Relaxed point defects in P4O3S6 (P21/m)

Each is one defect in a periodic cell, named by the atoms that it adds and removes. Nearby atoms may have rearranged, and its site needn't be the most stable one. Unless it was free, the lattice is the bulk crystal's, which may come from another functional.

S in place of one P atom (O18P23S37, charge +1), loosely relaxed in r2SCAN+rVV10:
78
Lattice="8.2711 0 -6.7553 0 12.1715 0 11.3889 0 6.9545" pbc="T T T"
S 7.928 3.018 -6.182
S 10.997 2.753 -4.909
P 8.963 3.01 -4.624
S 10.143 7.416 -4.609
S 10.168 10.815 -4.607
O 8.765 4.285 -3.666
O 8.613 1.783 -3.564
P 9.381 9.119 -3.58
P 5.392 3.09 -3.095
O 6.044 7.942 -3.066
O 6.024 10.441 -3.106
P 11.817 2.819 -2.965
O 12.584 7.847 -3.02
O 12.611 10.343 -3.026
S 4.647 1.37 -2.09
P 2.58 4.536 -2.087
P 9.14 4.604 -2.137
P 5.786 9.203 -2.093
P 15.734 1.549 -1.996
S 8.206 1.727 -1.996
P 15.701 4.501 -2.015
S 11.21 4.61 -2.019
S 4.641 4.774 -2.048
P 12.345 9.099 -2.031
S 11.454 1.145 -1.844
S 10.308 9.12 -1.657
S 3.763 9.177 -1.68
O 2.316 3.051 -1.497
O 8.77 3.14 -1.452
O 15.434 3.024 -1.408
S 8.268 6.063 -1.356
S 1.642 0.183 -1.283
S 14.784 0.157 -1.159
S 9.468 0.446 -1.215
S 1.62 5.911 -1.241
S 14.737 5.884 -1.188
S 6.915 9.266 -0.585
S 13.422 9.103 -0.491
S 6.256 2.969 0.664
S 12.798 3.074 0.766
S 4.867 6.222 1.344
S 4.91 11.964 1.348
S 11.424 6.25 1.421
S 11.477 11.971 1.432
S 17.923 12.017 1.433
S 17.983 6.294 1.514
O 4.225 9.097 1.579
O 10.762 9.118 1.655
O 17.279 9.152 1.718
S 9.367 3.031 1.832
S 15.898 3.093 1.931
P 7.342 3.006 2.212
S 8.414 7.436 2.209
P 3.933 7.624 2.18
P 3.955 10.572 2.179
S 8.441 10.842 2.225
P 13.865 3.078 2.313
S 14.971 7.435 2.344
P 10.473 7.641 2.257
P 17.024 7.683 2.345
P 10.491 10.586 2.264
P 16.99 10.631 2.298
S 14.934 10.837 2.304
O 7.077 1.763 3.202
O 7.044 4.253 3.185
P 7.647 9.134 3.242
O 13.604 1.821 3.291
O 13.599 4.314 3.312
P 14.202 9.139 3.368
P 10.283 3.045 3.759
O 10.855 7.87 3.808
O 10.875 10.365 3.81
S 9.522 1.34 4.785
P 13.973 1.58 4.842
S 9.487 4.743 4.768
P 10.596 9.116 4.801
S 8.562 9.133 5.162
S 11.673 9.119 6.343

S in place of one P atom (O18P23S37, charge -1), loosely relaxed in r2SCAN+rVV10:
78
Lattice="8.2711 0 -6.7553 0 12.1715 0 11.3889 0 6.9545" pbc="T T T"
S 7.963 3.061 -6.055
P 9.158 2.989 -4.578
S 10.082 7.386 -4.595
S 10.145 10.786 -4.641
O 9.279 4.262 -3.67
P 9.334 9.106 -3.604
O 8.762 1.824 -3.521
S 11.973 2.58 -3.323
P 5.49 3.189 -3.135
O 5.988 7.929 -3.062
O 12.551 7.828 -3.02
O 12.562 10.305 -3.039
O 5.992 10.421 -3.045
S 11.246 1.034 -2.164
S 4.72 1.447 -2.142
S 4.637 4.833 -2.078
P 5.74 9.166 -2.059
P 9.249 1.623 -1.992
P 15.753 1.574 -2.008
P 15.744 4.524 -2.015
P 9.359 4.661 -2.025
P 12.267 9.07 -2.039
S 10.237 9.105 -1.68
S 3.704 9.154 -1.684
O 2.317 3.066 -1.592
S 11.106 5.321 -1.616
S 7.761 5.638 -1.596
S 16.785 9.232 -1.51
S 1.728 0.19 -1.406
O 15.461 3.047 -1.414
O 9.209 3.094 -1.431
S 14.795 0.182 -1.18
S 14.811 5.924 -1.181
S 8.243 0.292 -1.09
S 6.829 9.141 -0.532
S 13.332 9.089 -0.485
S 6.294 3.022 0.659
S 12.849 3.125 0.675
S 4.947 11.852 1.313
S 4.801 6.162 1.367
S 17.979 6.324 1.503
S 11.45 11.997 1.473
S 17.942 12.052 1.529
S 2.805 2.41 1.588
S 11.424 6.275 1.616
O 4.17 9.033 1.574
O 17.287 9.181 1.749
S 9.404 3.059 1.84
O 10.756 9.144 1.76
S 15.961 3.182 1.885
P 7.366 3.04 2.196
P 13.924 3.12 2.218
P 3.868 7.565 2.196
P 3.926 10.518 2.158
S 8.399 7.484 2.313
S 14.955 7.466 2.296
P 17.014 7.7 2.342
P 10.473 10.632 2.32
S 8.418 10.863 2.256
S 14.943 10.864 2.315
P 10.459 7.68 2.386
P 17.002 10.651 2.358
O 7.119 1.791 3.193
O 13.684 1.849 3.191
O 7.092 4.286 3.19
O 13.617 4.343 3.23
P 7.619 9.194 3.312
P 14.188 9.156 3.345
P 10.318 3.054 3.759
O 10.802 7.946 3.944
O 10.827 10.438 3.884
P 14.052 1.615 4.745
S 9.54 1.363 4.8
P 13.981 4.555 4.789
S 9.528 4.741 4.792
P 10.548 9.215 4.899
S 12.988 5.916 5.629
S 11.641 9.236 6.429

S in place of one P atom (O18P23S37, charge -3), loosely relaxed in r2SCAN+rVV10:
78
Lattice="8.2711 0 -6.7553 0 12.1715 0 11.3889 0 6.9545" pbc="T T T"
S 7.772 3.281 -6.218
S 9.38 2.079 -5.727
S 6.662 6.294 -5.311
S 10.17 7.216 -4.502
P 5.666 7.673 -4.54
S 9.928 10.625 -4.406
O 8.547 4.36 -3.715
P 9.314 8.828 -3.421
P 11.703 3.001 -3.304
P 5.645 3.201 -3.335
O 7.743 1.432 -3.179
O 5.999 10.44 -3.069
O 12.624 7.855 -3.002
O 5.999 7.953 -2.991
O 12.46 10.336 -2.962
S 10.754 1.32 -2.502
S 4.926 1.412 -2.375
P 8.904 4.502 -2.284
S 11.034 4.635 -2.167
S 4.753 4.812 -2.205
P 8.649 1.569 -2.01
P 15.815 1.59 -2.011
P 12.3 9.064 -1.987
P 5.743 9.221 -2.035
P 15.8 4.512 -1.939
O 2.533 2.988 -1.714
S 3.707 9.183 -1.686
O 8.637 3.108 -1.488
S 10.303 8.891 -1.534
S 1.719 5.811 -1.352
S 14.782 0.175 -1.276
O 15.531 3.037 -1.343
S 8.178 5.976 -1.228
S 14.798 5.91 -1.131
S 8.437 0.303 -0.55
S 13.434 9.126 -0.482
S 6.788 9.276 -0.485
S 12.849 3.116 0.598
S 6.274 3.141 0.841
S 4.965 6.31 1.334
S 2.796 3.168 1.376
S 11.5 6.323 1.427
S 4.578 12.007 1.403
S 17.906 11.973 1.389
S 11.509 12.008 1.549
O 4.072 9.114 1.63
S 16 3.226 1.733
O 10.791 9.16 1.73
O 17.327 9.131 1.774
S 9.547 3.19 1.879
P 13.974 3.12 2.098
P 7.652 3.125 2.172
P 3.927 7.606 2.211
S 8.467 7.432 2.268
S 14.995 7.437 2.336
P 10.526 7.667 2.292
P 3.725 10.569 2.259
P 10.526 10.633 2.347
P 17.016 10.622 2.321
S 14.958 10.808 2.269
S 8.46 10.852 2.34
O 13.799 1.826 3.052
O 7.275 1.84 3.217
O 13.677 4.315 3.156
O 7.233 4.34 3.287
P 7.71 9.123 3.321
P 14.202 9.136 3.342
O 10.902 7.873 3.856
O 10.889 10.364 3.906
P 14.264 1.557 4.573
P 14.12 4.495 4.698
P 10.636 9.099 4.867
S 9.581 1.29 5.026
S 9.556 4.841 5.141
S 13.361 0.083 5.328
P 10.761 3.073 5.345
S 8.614 9.081 5.254
S 11.733 9.082 6.399

S in place of one P atom (O18P23S37, charge -2, atomic moments summing to 0.6 μB), loosely relaxed in r2SCAN+rVV10:
78
Lattice="8.2711 0 -6.7553 0 12.1715 0 11.3889 0 6.9545" pbc="T T T"
S 8.041 3.175 -6.344
S 6.67 6.28 -5.414
S 9.353 2.227 -5.306
P 5.705 7.679 -4.615
S 10.2 7.25 -4.522
P 12.016 10.61 -4.444
S 9.95 10.672 -4.365
P 5.656 3.112 -3.437
O 8.442 4.466 -3.398
P 9.357 8.856 -3.412
P 11.759 3.112 -3.068
O 6.074 7.95 -3.068
O 6.088 10.442 -3.143
O 7.85 1.447 -2.999
O 12.66 7.875 -3.004
O 12.487 10.354 -2.916
S 4.901 1.405 -2.358
S 10.836 1.381 -2.322
P 2.847 1.581 -2.299
S 4.83 4.762 -2.312
P 15.718 1.553 -2.08
P 5.821 9.224 -2.108
P 15.689 4.5 -2.012
P 8.896 4.553 -1.994
P 12.33 9.063 -1.964
S 11.03 4.734 -1.947
P 8.733 1.587 -1.814
O 2.533 3.042 -1.676
S 3.788 9.215 -1.74
S 10.334 8.88 -1.521
S 1.925 0.176 -1.445
O 15.416 3.011 -1.447
S 1.832 5.891 -1.409
S 16.908 9.062 -1.445
S 14.79 0.137 -1.259
O 8.714 3.107 -1.242
S 14.744 5.87 -1.135
S 8.231 5.942 -0.816
S 6.865 9.295 -0.555
S 13.461 9.098 -0.456
S 8.518 0.329 -0.367
S 12.765 3.03 0.657
S 6.129 3.102 0.687
S 5.004 6.399 1.283
S 17.981 12.001 1.342
S 11.493 6.257 1.495
S 4.584 12.061 1.471
O 4.092 9.173 1.649
S 11.555 11.962 1.587
S 15.953 3.086 1.667
S 2.797 3.396 1.666
O 17.366 9.142 1.704
S 9.33 3.13 1.811
O 10.816 9.115 1.766
P 13.944 3.054 2.125
P 7.279 3.079 2.16
P 3.956 7.657 2.207
S 15.018 10.83 2.24
S 8.469 7.421 2.298
S 15.032 7.451 2.296
P 10.53 7.63 2.339
P 17.078 10.635 2.258
P 10.553 10.589 2.379
S 8.485 10.806 2.366
O 7.059 1.804 3.137
O 13.754 1.802 3.128
O 13.705 4.293 3.138
O 7.039 4.308 3.195
P 14.248 9.155 3.307
P 7.729 9.099 3.381
P 10.252 3.079 3.71
O 10.908 7.842 3.899
O 10.91 10.336 3.938
S 9.5 1.353 4.718
P 14.174 4.52 4.67
S 9.469 4.737 4.81
P 10.664 9.075 4.908
S 11.786 9.068 6.418

S in place of one P atom (O18P23S37, atomic moments summing to 0.7 μB), loosely relaxed in r2SCAN+rVV10:
78
Lattice="8.2711 0 -6.7553 0 12.1715 0 11.3889 0 6.9545" pbc="T T T"
S 8.002 3.042 -6.112
P 9.115 2.987 -4.596
S 10.084 7.416 -4.593
S 10.151 10.801 -4.632
O 8.789 1.783 -3.568
O 9.055 4.263 -3.642
P 9.344 9.132 -3.577
S 11.974 2.732 -3.197
P 5.472 3.164 -3.145
O 6.005 7.906 -3.059
O 12.542 7.845 -3.007
O 12.572 10.332 -3.031
O 6.001 10.401 -3.045
S 4.723 1.427 -2.155
P 2.663 1.609 -2.173
S 11.249 1.143 -2.097
S 4.663 4.833 -2.096
P 5.744 9.147 -2.06
P 9.201 1.567 -2.022
P 15.736 1.574 -2.009
P 15.733 4.524 -2.015
P 9.285 4.562 -2.046
P 12.286 9.099 -2.027
S 11.164 5.084 -1.765
S 3.712 9.142 -1.686
S 10.255 9.134 -1.65
O 2.354 3.074 -1.56
O 9.053 3.051 -1.453
S 16.815 9.199 -1.532
O 15.448 3.049 -1.414
S 1.73 0.201 -1.342
S 8.071 5.843 -1.347
S 1.632 5.925 -1.309
S 14.775 0.186 -1.178
S 14.791 5.92 -1.18
S 8.232 0.219 -1.142
S 6.834 9.128 -0.527
S 13.356 9.107 -0.48
S 6.286 3.029 0.653
S 12.813 3.091 0.712
S 4.929 11.901 1.326
S 4.794 6.175 1.383
S 11.397 6.285 1.503
S 17.985 6.3 1.507
S 11.443 12.011 1.453
S 17.958 12.026 1.524
O 4.182 9.059 1.584
S 2.85 2.669 1.684
O 10.743 9.155 1.706
O 17.296 9.159 1.75
S 9.389 3.053 1.83
S 15.938 3.135 1.889
P 7.357 3.043 2.199
P 13.904 3.1 2.247
P 3.873 7.595 2.203
P 3.933 10.544 2.166
S 8.418 10.869 2.247
S 8.39 7.479 2.265
S 14.962 7.451 2.291
P 10.447 7.688 2.318
P 17.02 7.681 2.343
P 10.473 10.635 2.295
S 14.952 10.852 2.317
P 17.009 10.631 2.356
O 7.094 1.797 3.191
O 13.669 1.84 3.231
O 7.079 4.29 3.188
O 13.624 4.333 3.25
P 14.195 9.141 3.341
P 7.635 9.186 3.296
P 10.291 3.049 3.759
O 10.848 10.418 3.85
O 10.825 7.923 3.871
S 9.524 1.359 4.809
P 14 4.558 4.804
S 9.519 4.742 4.796
P 10.575 9.181 4.851
S 11.663 9.182 6.384

S in place of one P atom (O18P23S37, charge +1), loosely relaxed in HSE06:
78
Lattice="8.2711 0 -6.7553 0 12.1715 0 11.3889 0 6.9545" pbc="T T T"
S 8.024 3.044 -6.178
S 11.071 3.051 -5.008
P 9.022 3.041 -4.608
S 10.135 7.445 -4.582
S 10.13 10.803 -4.577
O 8.818 1.798 -3.619
O 8.817 4.283 -3.617
P 9.373 9.122 -3.537
P 5.423 3.046 -3.173
S 11.899 3.043 -3.117
O 6.034 7.886 -3.075
O 6.031 10.371 -3.075
O 12.562 7.885 -3.001
O 12.558 10.372 -3
S 4.692 1.354 -2.142
S 11.267 1.363 -2.083
P 2.644 1.571 -2.136
P 9.188 1.569 -2.077
P 2.639 4.514 -2.135
P 9.184 4.507 -2.074
S 4.687 4.734 -2.139
S 11.263 4.723 -2.084
P 5.776 9.128 -2.089
P 15.736 1.572 -2.002
P 15.734 4.511 -2.002
P 12.316 9.127 -2.011
S 3.76 9.123 -1.701
S 10.291 9.122 -1.636
O 2.38 3.042 -1.531
O 8.943 3.037 -1.48
O 15.459 3.042 -1.407
S 1.706 0.195 -1.283
S 1.697 5.887 -1.28
S 8.362 0.148 -1.212
S 14.787 0.194 -1.162
S 8.354 5.927 -1.21
S 14.783 5.889 -1.163
S 6.88 9.13 -0.57
S 13.408 9.128 -0.491
S 6.215 3.042 0.704
S 12.766 3.042 0.78
S 4.85 6.269 1.381
S 11.419 6.277 1.427
S 4.843 11.991 1.383
S 11.413 11.983 1.427
S 17.978 6.286 1.492
S 17.965 11.975 1.492
O 4.198 9.129 1.614
O 10.745 9.129 1.663
O 17.304 9.129 1.741
S 9.335 3.043 1.834
S 15.886 3.047 1.888
P 7.323 3.042 2.225
S 8.425 7.438 2.246
P 3.912 7.664 2.209
P 3.908 10.593 2.211
S 8.422 10.815 2.248
P 13.873 3.044 2.293
S 14.982 7.442 2.322
P 10.471 7.663 2.263
P 17.027 7.662 2.337
P 10.469 10.595 2.264
P 17.021 10.595 2.338
S 14.975 10.813 2.321
O 7.059 1.803 3.211
O 7.059 4.28 3.211
O 13.631 1.803 3.281
O 13.628 4.283 3.282
P 7.671 9.125 3.28
P 14.224 9.126 3.355
P 10.257 3.041 3.735
O 10.866 7.887 3.802
O 10.864 10.37 3.803
S 9.513 1.349 4.763
S 9.511 4.734 4.762
P 10.613 9.128 4.792
S 8.593 9.125 5.177
S 11.707 9.128 6.313

S in place of one P atom (O18P23S37, atomic moments summing to 0.7 μB), relaxed in HSE06:
78
Lattice="8.2711 0 -6.7553 0 12.1715 0 11.3889 0 6.9545" pbc="T T T"
S 7.999 3.052 -6.08
P 9.109 2.998 -4.57
S 10.09 7.427 -4.582
S 10.148 10.797 -4.624
O 9.052 4.266 -3.614
P 9.363 9.135 -3.577
O 8.784 1.804 -3.544
S 11.924 2.763 -3.187
P 5.445 3.136 -3.157
O 6.006 7.909 -3.087
O 6.004 10.39 -3.072
O 12.54 7.856 -3.022
O 12.567 10.332 -3.047
P 2.668 1.611 -2.159
S 11.249 1.158 -2.116
S 4.719 1.429 -2.135
P 2.616 4.547 -2.137
S 4.659 4.795 -2.108
P 5.756 9.143 -2.09
P 9.216 1.58 -2.013
P 15.741 1.582 -1.997
P 15.738 4.52 -2.004
P 9.289 4.559 -2.033
P 12.297 9.105 -2.046
S 11.171 5.083 -1.757
S 3.736 9.133 -1.711
S 10.276 9.135 -1.672
O 2.366 3.069 -1.55
O 9.076 3.058 -1.443
O 15.457 3.051 -1.408
S 1.749 0.208 -1.323
S 8.068 5.818 -1.324
S 1.649 5.91 -1.29
S 14.793 0.2 -1.16
S 14.805 5.91 -1.166
S 8.266 0.231 -1.128
S 6.849 9.126 -0.569
S 13.376 9.114 -0.512
S 6.269 3.031 0.689
S 12.807 3.085 0.75
S 4.899 11.896 1.31
S 4.782 6.195 1.372
S 11.421 11.998 1.437
S 11.389 6.295 1.484
S 17.967 6.308 1.485
S 17.942 12.015 1.506
O 4.171 9.064 1.582
S 2.831 2.681 1.703
O 10.734 9.152 1.697
O 17.286 9.159 1.736
S 9.368 3.051 1.856
S 15.917 3.135 1.895
P 7.346 3.044 2.222
P 3.868 7.607 2.197
P 3.921 10.542 2.16
S 8.418 10.853 2.25
P 13.896 3.091 2.275
S 8.401 7.485 2.274
S 14.967 7.466 2.297
P 10.448 7.69 2.305
P 17.014 7.686 2.324
P 10.464 10.625 2.281
P 17.005 10.623 2.34
S 14.958 10.835 2.318
O 7.094 1.804 3.213
O 7.08 4.285 3.209
O 13.666 1.84 3.256
O 13.625 4.32 3.273
P 14.21 9.142 3.342
P 7.652 9.18 3.293
P 10.274 3.052 3.763
O 10.826 7.928 3.848
O 10.845 10.408 3.826
S 9.518 1.368 4.795
S 9.513 4.739 4.784
P 10.584 9.178 4.825
S 8.563 9.191 5.198
S 11.677 9.184 6.348

S in place of one P atom (O18P23S37, charge -1), loosely relaxed in HSE06:
78
Lattice="8.2711 0 -6.7553 0 12.1715 0 11.3889 0 6.9545" pbc="T T T"
S 7.959 3.083 -6.021
P 9.159 2.987 -4.56
S 10.085 7.394 -4.59
S 10.152 10.77 -4.641
O 9.286 4.255 -3.659
P 9.359 9.106 -3.6
O 8.763 1.833 -3.505
S 11.949 2.581 -3.325
P 5.464 3.183 -3.138
O 5.987 7.933 -3.087
O 12.559 10.299 -3.054
O 5.99 10.41 -3.065
O 12.546 7.834 -3.032
S 11.239 1.048 -2.178
S 4.715 1.459 -2.145
S 4.637 4.819 -2.081
P 12.275 9.072 -2.055
P 5.75 9.16 -2.083
P 9.256 1.629 -1.986
P 15.757 1.583 -2.001
P 15.748 4.519 -2.007
P 9.367 4.649 -2.024
S 3.726 9.148 -1.704
S 10.256 9.112 -1.691
O 2.328 3.066 -1.585
S 11.113 5.317 -1.603
S 7.765 5.62 -1.577
S 16.802 9.231 -1.526
S 1.747 0.199 -1.39
O 15.468 3.049 -1.411
O 9.214 3.092 -1.429
S 1.617 5.905 -1.311
S 14.813 0.196 -1.164
S 14.828 5.913 -1.166
S 8.261 0.314 -1.065
S 6.84 9.139 -0.565
S 13.345 9.093 -0.512
S 6.291 3.028 0.683
S 12.841 3.125 0.704
S 4.927 11.842 1.297
S 4.781 6.169 1.358
S 17.955 6.331 1.483
S 11.431 11.988 1.459
S 17.922 12.045 1.52
S 2.79 2.407 1.609
S 11.403 6.286 1.589
O 4.161 9.03 1.575
O 17.275 9.182 1.741
O 10.748 9.145 1.757
S 9.385 3.058 1.854
S 15.941 3.178 1.904
P 7.359 3.043 2.215
P 13.912 3.116 2.24
P 3.862 7.569 2.193
P 3.922 10.509 2.151
S 8.408 7.487 2.315
S 14.958 7.481 2.294
P 17.007 7.707 2.326
P 10.468 10.626 2.312
P 16.995 10.645 2.348
S 8.422 10.849 2.257
S 14.946 10.853 2.32
P 10.458 7.686 2.378
O 7.122 1.801 3.209
O 13.682 1.853 3.212
O 7.095 4.282 3.207
O 13.617 4.332 3.249
P 7.647 9.188 3.31
P 14.21 9.156 3.345
P 10.291 3.054 3.758
O 10.802 7.954 3.927
O 10.825 10.432 3.867
S 9.533 1.376 4.799
P 14.055 1.62 4.756
P 13.988 4.548 4.799
S 9.523 4.732 4.787
P 10.556 9.215 4.88
S 11.646 9.242 6.404
